Relaxed structures: P4132 Nb3Al2C(100) on Fm-3m TiC(100)

1 cell of Nb3Al2C(100) on 5 of TiC(100), with [001] along [01-3]; the film is strained by −3.4% and −3.4% in the plane and +2.8% along its normal. The learned potential PET-MAD placed the film on the substrate, for up to three pairs of terminations. DFT then relaxed up to 6 Å on each side of the interface, with the rest of the substrate held and the rest of the film rigid, and the same atoms of each slab alone.

The interface (14 Al, 37 C, 21 Nb and 30 Ti atoms), relaxed in r2SCAN+rVV10:
102
Lattice="3.0589 6.1178 0 -6.1178 3.0589 0 0 0 38.4" pbc="T T F"
C -0.001 0 6.896
C -3.06 3.059 6.896
C -0.001 3.059 6.896
C -3.06 6.118 6.896
C -0.001 6.118 6.896
Ti -1.531 1.53 6.997
Ti -4.59 4.589 6.997
Ti -1.531 4.589 6.997
Ti 1.528 4.589 6.997
Ti -1.531 7.648 6.997
Ti -0.001 0.002 9.086
C -1.531 1.529 9.069
Ti -3.06 3.061 9.086
Ti -0.001 3.061 9.086
C -4.59 4.588 9.069
C -1.531 4.588 9.069
C 1.528 4.588 9.069
Ti -3.06 6.12 9.086
Ti -0.001 6.12 9.086
C -1.531 7.647 9.069
Ti -1.531 1.532 11.23
C -3.059 3.058 11.223
C 0 3.058 11.223
Ti -4.589 4.591 11.23
Ti -1.531 4.591 11.23
Ti 1.528 4.591 11.23
C -3.059 6.117 11.223
C 0 6.117 11.223
C 3.059 6.117 11.223
Ti -1.53 7.65 11.23
C -1.533 1.534 13.387
Ti -3.054 3.052 13.377
Ti -0.007 3.063 13.371
C -4.59 4.587 13.409
C -1.527 4.588 13.395
C 1.53 4.589 13.395
Ti -3.051 6.125 13.372
Ti -0.005 6.121 13.384
Ti 3.053 6.112 13.377
C -1.531 7.642 13.386
Ti -1.528 1.532 15.52
Ti -4.582 4.576 15.469
Ti -1.541 4.59 15.525
Ti 1.532 4.577 15.518
C -0.007 6.117 15.548
Ti -1.533 7.657 15.535
C 0.007 0.014 15.553
C -3.069 3.07 15.566
C 0.012 3.052 15.581
C -3.075 6.1 15.575
Ti -3.068 3.037 17.645
Ti -0.01 3.073 17.626
Ti 0.005 6.125 17.595
Ti 2.996 6.104 17.628
C -1.538 1.519 17.675
C 1.528 4.621 17.715
Ti -3.027 6.148 17.659
C -1.532 7.622 17.689
C -1.503 4.569 17.759
C -4.549 4.634 18.143
C -4.919 3.821 19.255
Al -1.841 1.657 19.66
Al 1.623 4.744 19.751
Nb -1.276 4.47 19.89
Nb -1.595 7.691 19.868
Nb -3.679 5.151 20.443
Nb 0.116 0.691 21.22
C -1.795 6.019 21.242
Al 0.39 3.454 21.755
Nb 0.308 6.286 21.769
Al -3.547 2.829 22.299
Nb -3.04 7.317 22.427
C 2.1 6.112 23.01
Nb -1.781 4.842 23.102
Al -4.514 5.076 23.438
Nb -1.225 2.045 23.598
Nb 0.827 4.82 24.266
Al -0.801 7.18 24.357
Nb -5.825 2.991 24.829
C -0.994 3.809 24.858
Al -3.133 6.342 25.254
Nb -3.066 3.525 25.418
Nb 0.273 2.545 26.083
Al 1.035 7.029 26.234
Nb -0.955 5.07 26.65
C -4.859 3.777 26.664
Al 1.802 4.701 27.074
Nb -1.494 7.834 27.218
Nb -3.572 5.056 27.88
Al -1.939 2.756 28.066
Nb 0.006 0.77 28.487
C -1.742 6.063 28.465
Al 0.393 3.51 28.926
Nb 0.338 6.35 28.993
Nb -3.021 7.388 29.677
Al -3.786 2.854 29.922
Nb -1.773 4.766 30.153
C 2.125 6.12 30.383
Nb -1.249 1.993 30.835
Al -4.501 5.266 30.803
Nb 0.79 4.834 31.386
Al -0.848 6.979 31.601

The strained slab of P4132 Nb3Al2C(100) alone (14 Al, 7 C and 21 Nb atoms), relaxed in r2SCAN+rVV10:
42
Lattice="3.0589 6.1178 0 -6.1178 3.0589 0 0 0 25.6" pbc="T T F"
C -4.878 3.643 6.788
Nb -0.945 4.856 6.862
Al 1.825 4.808 7.021
Nb -1.498 7.809 7.103
Nb -3.603 5.015 7.587
Al -1.954 2.647 7.957
C -1.751 6.021 8.323
Nb 0.057 0.756 8.523
Al 0.408 3.508 8.861
Nb 0.345 6.326 8.982
Nb -2.959 7.32 9.565
Al -3.739 2.828 9.798
Nb -1.781 4.779 10.187
C 2.11 6.061 10.255
Al -4.527 5.162 10.638
Nb -1.244 2.033 10.833
Nb 0.843 4.813 11.471
Al -0.799 7.102 11.608
Nb -5.794 2.992 12.034
C -0.998 3.827 12.042
Al -3.122 6.341 12.463
Nb -3.054 3.524 12.626
Nb 0.284 2.544 13.292
Al 1.046 7.028 13.443
C -4.847 3.776 13.872
Nb -0.943 5.069 13.858
Al 1.814 4.7 14.283
Nb -1.483 7.833 14.427
Nb -3.56 5.055 15.089
Al -1.927 2.755 15.275
Nb 0.018 0.77 15.695
C -1.73 6.062 15.673
Al 0.404 3.509 16.135
Nb 0.35 6.349 16.202
Nb -3.01 7.387 16.886
Al -3.775 2.853 17.131
Nb -1.762 4.765 17.362
C 2.136 6.12 17.592
Nb -1.237 1.992 18.044
Al -4.489 5.265 18.012
Nb 0.801 4.834 18.594
Al -0.837 6.978 18.809

The interface (14 Al, 37 C, 21 Nb and 30 Ti atoms), relaxed in r2SCAN+rVV10:
102
Lattice="3.0589 6.1178 0 -6.1178 3.0589 0 0 0 38.4" pbc="T T F"
C -0.001 0 6.972
C -3.06 3.059 6.972
C -0.001 3.059 6.972
C -3.06 6.118 6.972
C -0.001 6.118 6.972
Ti -1.531 1.53 7.073
Ti -4.59 4.589 7.073
Ti -1.531 4.589 7.073
Ti 1.528 4.589 7.073
Ti -1.531 7.648 7.073
C -1.531 1.529 9.146
C -4.59 4.588 9.146
C -1.531 4.588 9.146
C 1.528 4.588 9.146
C -1.531 7.647 9.146
Ti -0.001 0.002 9.162
Ti -3.06 3.061 9.162
Ti -0.001 3.061 9.162
Ti -3.06 6.12 9.162
Ti -0.001 6.12 9.162
Ti -1.531 1.532 11.306
C -3.059 3.058 11.299
C 0 3.058 11.299
Ti -4.589 4.591 11.306
Ti -1.531 4.591 11.306
Ti 1.528 4.591 11.306
C -3.059 6.117 11.299
C 0 6.117 11.299
C 3.059 6.117 11.299
Ti -1.53 7.65 11.306
Ti 0.005 0.01 13.447
Ti -0.008 6.128 13.433
C -1.528 1.537 13.46
Ti -3.061 3.06 13.463
Ti -0.005 3.052 13.453
C -4.589 4.592 13.483
C -1.536 4.59 13.475
C 1.528 4.59 13.487
Ti -3.058 6.113 13.452
C -1.529 7.649 13.473
Ti 1.529 4.58 15.539
Ti -1.521 1.543 15.59
Ti -4.582 4.603 15.623
Ti -1.538 4.579 15.593
C -0.005 6.114 15.575
Ti -1.557 7.659 15.59
C -3.063 9.167 15.628
C -3.062 3.068 15.669
C 0.01 3.075 15.672
C -3.081 6.128 15.68
Ti -0.04 6.162 17.546
C -1.522 1.529 17.736
Ti -6.066 3.048 17.672
Ti -3.046 3.04 17.76
Ti -0.015 3.044 17.781
C -1.541 4.607 17.805
Ti -3.083 6.085 17.791
C -4.573 4.582 17.871
C -1.55 7.648 17.864
C 1.48 4.675 18.29
Al -0.873 4.977 19.634
Nb 1.415 6.843 19.715
Al -4.99 4.485 19.958
Nb -1.742 7.739 20.081
Nb 1.573 4.149 20.588
C -2.889 2.102 20.719
Al -2.711 5.231 21.286
Nb -0.988 2.922 21.385
Al -0.175 0.225 22.058
Nb 0.004 6.238 22.062
C 0.414 4.214 22.529
Nb -3.604 2.883 22.609
Al -2.532 7.094 23.014
Nb -4.794 5.434 23.162
Nb -1.463 4.439 23.812
Al -1.376 1.61 23.964
C -3.522 4.154 24.42
Nb 1.286 4.979 24.429
Al -0.652 6.976 24.822
Nb -5.362 3.143 24.966
Nb -3.274 5.939 25.658
Al 0.024 2.811 25.823
Nb -2.735 3.181 26.234
C -3.578 7.996 26.237
Al -0.742 5.131 26.645
Nb 1.561 6.764 26.795
Nb -1.783 7.744 27.437
Al -4.91 4.468 27.615
C -2.751 1.905 28.011
Nb 1.587 4.141 28.084
Al -2.584 5.251 28.457
Nb -0.946 2.97 28.668
Nb 0.038 6.26 29.273
Al -0.203 0.241 29.403
Nb -3.564 2.954 29.72
C 0.323 4.178 29.921
Al -2.393 7.062 30.29
Nb -4.759 5.414 30.647
Nb -1.452 4.405 31.166
Al -1.56 1.637 31.259
Nb 1.489 4.981 31.406
C -3.412 4.072 31.487

The strained slab of P4132 Nb3Al2C(100) alone (14 Al, 7 C and 21 Nb atoms), relaxed in r2SCAN+rVV10:
42
Lattice="3.0589 6.1178 0 -6.1178 3.0589 0 0 0 25.6" pbc="T T F"
Al -0.57 5.085 6.761
Nb 1.574 6.669 6.987
Nb -1.713 7.716 7.517
Al -4.957 4.445 7.599
C -2.773 1.904 7.99
Nb 1.66 4.157 8.215
Al -2.554 5.191 8.477
Nb -0.969 2.881 8.669
Nb 0.064 6.243 9.393
Al -0.153 0.199 9.463
Nb -3.541 2.863 9.86
C 0.35 4.18 9.902
Al -2.463 7.04 10.327
Nb -4.767 5.399 10.485
Nb -1.42 4.423 11.16
Al -1.347 1.605 11.304
C -3.477 4.119 11.714
Nb 1.345 4.952 11.732
Al -0.609 6.956 12.153
Nb -5.303 3.127 12.291
Nb -3.225 5.917 12.978
Al 0.073 2.788 13.144
Nb -2.687 3.158 13.554
C -3.53 7.973 13.557
Al -0.693 5.108 13.965
Nb 1.61 6.742 14.116
Nb -1.734 7.722 14.758
Al -4.862 4.446 14.935
C -2.703 1.883 15.331
Nb 1.636 4.118 15.404
Al -2.535 5.228 15.777
Nb -0.898 2.947 15.988
Nb 0.086 6.238 16.594
Al -0.155 0.219 16.723
Nb -3.515 2.932 17.04
C 0.371 4.156 17.242
Al -2.344 7.04 17.611
Nb -4.711 5.391 17.968
Nb -1.403 4.383 18.486
Al -1.511 1.615 18.579
Nb 1.538 4.959 18.726
C -3.363 4.05 18.807

The interface (14 Al, 37 C, 21 Nb and 30 Ti atoms), relaxed in r2SCAN+rVV10:
102
Lattice="3.0589 6.1178 0 -6.1178 3.0589 0 0 0 38.4" pbc="T T F"
C -0.001 0 6.986
C -3.06 3.059 6.986
C -0.001 3.059 6.986
C -3.06 6.118 6.986
C -0.001 6.118 6.986
Ti -1.531 1.53 7.087
Ti -4.59 4.589 7.087
Ti -1.531 4.589 7.087
Ti 1.528 4.589 7.087
Ti -1.531 7.648 7.087
Ti -0.001 0.002 9.176
C -1.531 1.529 9.159
Ti -3.06 3.061 9.176
Ti -0.001 3.061 9.176
C -4.59 4.588 9.159
C -1.531 4.588 9.159
C 1.528 4.588 9.159
Ti -3.06 6.12 9.176
Ti -0.001 6.12 9.176
C -1.531 7.647 9.159
Ti -1.531 1.532 11.32
C -3.059 3.058 11.313
C 0 3.058 11.313
Ti -4.589 4.591 11.32
Ti -1.531 4.591 11.32
Ti 1.528 4.591 11.32
C -3.059 6.117 11.313
C 0 6.117 11.313
C 3.059 6.117 11.313
Ti -1.53 7.65 11.32
Ti 0.001 0.006 13.465
C -1.529 1.533 13.491
Ti -3.065 3.062 13.463
Ti -0.002 3.061 13.461
C -4.588 4.586 13.478
C -1.533 4.593 13.486
C 1.528 4.591 13.487
Ti -3.065 6.121 13.468
Ti 0.002 6.124 13.462
C -1.531 7.654 13.497
Ti -1.539 1.534 15.605
C -0.007 3.066 15.628
Ti -4.59 4.595 15.614
Ti -1.545 4.606 15.591
Ti 1.544 4.592 15.605
C 0.002 6.139 15.634
Ti -1.53 7.647 15.605
C -3.067 3.059 15.686
C -3.059 6.12 15.654
C 3.056 6.118 15.668
Ti -0.062 3.142 17.65
Ti -0.014 6.133 17.691
Ti -3.063 9.14 17.738
Ti -3.072 3.061 17.778
C -4.594 4.578 17.771
C -1.505 4.621 17.794
C 1.523 4.589 17.815
Ti -3.004 6.108 17.794
C -1.533 1.566 17.931
C -1.526 7.603 17.97
Al 1.201 4.801 19.77
Nb -4.893 4.97 19.759
Nb -1.536 1.484 20.089
C -3.041 5.67 20.127
Nb -1.148 6.442 20.432
Al -2.64 8.703 20.64
Nb -3.082 3.641 21.35
Al -0.335 3.667 21.464
C -2.906 1.521 21.815
Nb -3.684 6.389 22.049
Al 0.444 1.358 22.43
Nb 1.176 5.84 22.5
Nb -1.552 7.898 23.139
Al -1.49 5.091 23.313
Nb -1.894 2.329 23.709
C -3.645 7.672 23.789
Al -3.812 4.323 24.18
Nb 0.637 3.56 24.353
Nb -0.339 0.242 24.997
Al -0.113 6.282 25.165
C -0.657 2.29 25.578
Nb -2.873 6.652 25.575
Al -3.946 2.486 25.99
Nb -1.65 4.122 26.152
Nb -4.977 5.1 26.792
Al 1.069 4.873 26.973
Nb -1.627 1.517 27.423
C -2.903 5.383 27.378
Al -2.73 8.704 27.809
Nb -1.087 6.415 27.972
Nb -3.169 3.6 28.604
Al -0.346 3.697 28.779
Nb -3.705 6.358 29.146
C -2.959 1.533 29.264
Al 0.435 1.359 29.623
Nb 1.213 5.845 29.784
Nb -1.755 7.917 30.462
Al -1.417 5.111 30.693
Nb -1.844 2.38 30.791
C -3.731 7.558 31.002
Al -3.805 4.244 31.431
Nb 0.774 3.514 31.495

The strained slab of P4132 Nb3Al2C(100) alone (14 Al, 7 C and 21 Nb atoms), relaxed in r2SCAN+rVV10:
42
Lattice="3.0589 6.1178 0 -6.1178 3.0589 0 0 0 25.6" pbc="T T F"
Al 1.081 4.968 6.904
Nb -4.924 5.239 6.85
C -3.04 5.479 7.333
Nb -1.55 1.508 7.575
Al -2.598 8.758 7.685
Nb -1.209 6.278 7.919
Nb -3.118 3.647 8.528
Al -0.321 3.708 8.723
C -2.947 1.544 9.092
Nb -3.719 6.402 9.21
Al 0.446 1.367 9.577
Nb 1.189 5.864 9.757
Nb -1.581 7.917 10.362
Al -1.509 5.098 10.549
Nb -1.886 2.337 10.943
C -3.645 7.671 10.993
Al -3.831 4.332 11.382
Nb 0.647 3.575 11.566
Nb -0.334 0.255 12.242
Al -0.111 6.298 12.385
C -0.655 2.306 12.798
Nb -2.871 6.668 12.795
Al -3.945 2.502 13.21
Nb -1.648 4.138 13.372
Nb -4.975 5.116 14.012
Al 1.071 4.889 14.193
Nb -1.625 1.533 14.643
C -2.901 5.398 14.598
Al -2.729 8.72 15.029
Nb -1.085 6.43 15.192
Nb -3.167 3.616 15.824
Al -0.344 3.713 15.999
Nb -3.704 6.374 16.366
C -2.957 1.549 16.484
Al 0.437 1.375 16.843
Nb 1.214 5.861 17.005
Nb -1.753 7.933 17.682
Al -1.415 5.127 17.913
Nb -1.842 2.396 18.012
C -3.73 7.574 18.222
Nb 0.776 3.53 18.715
Al -3.803 4.26 18.651
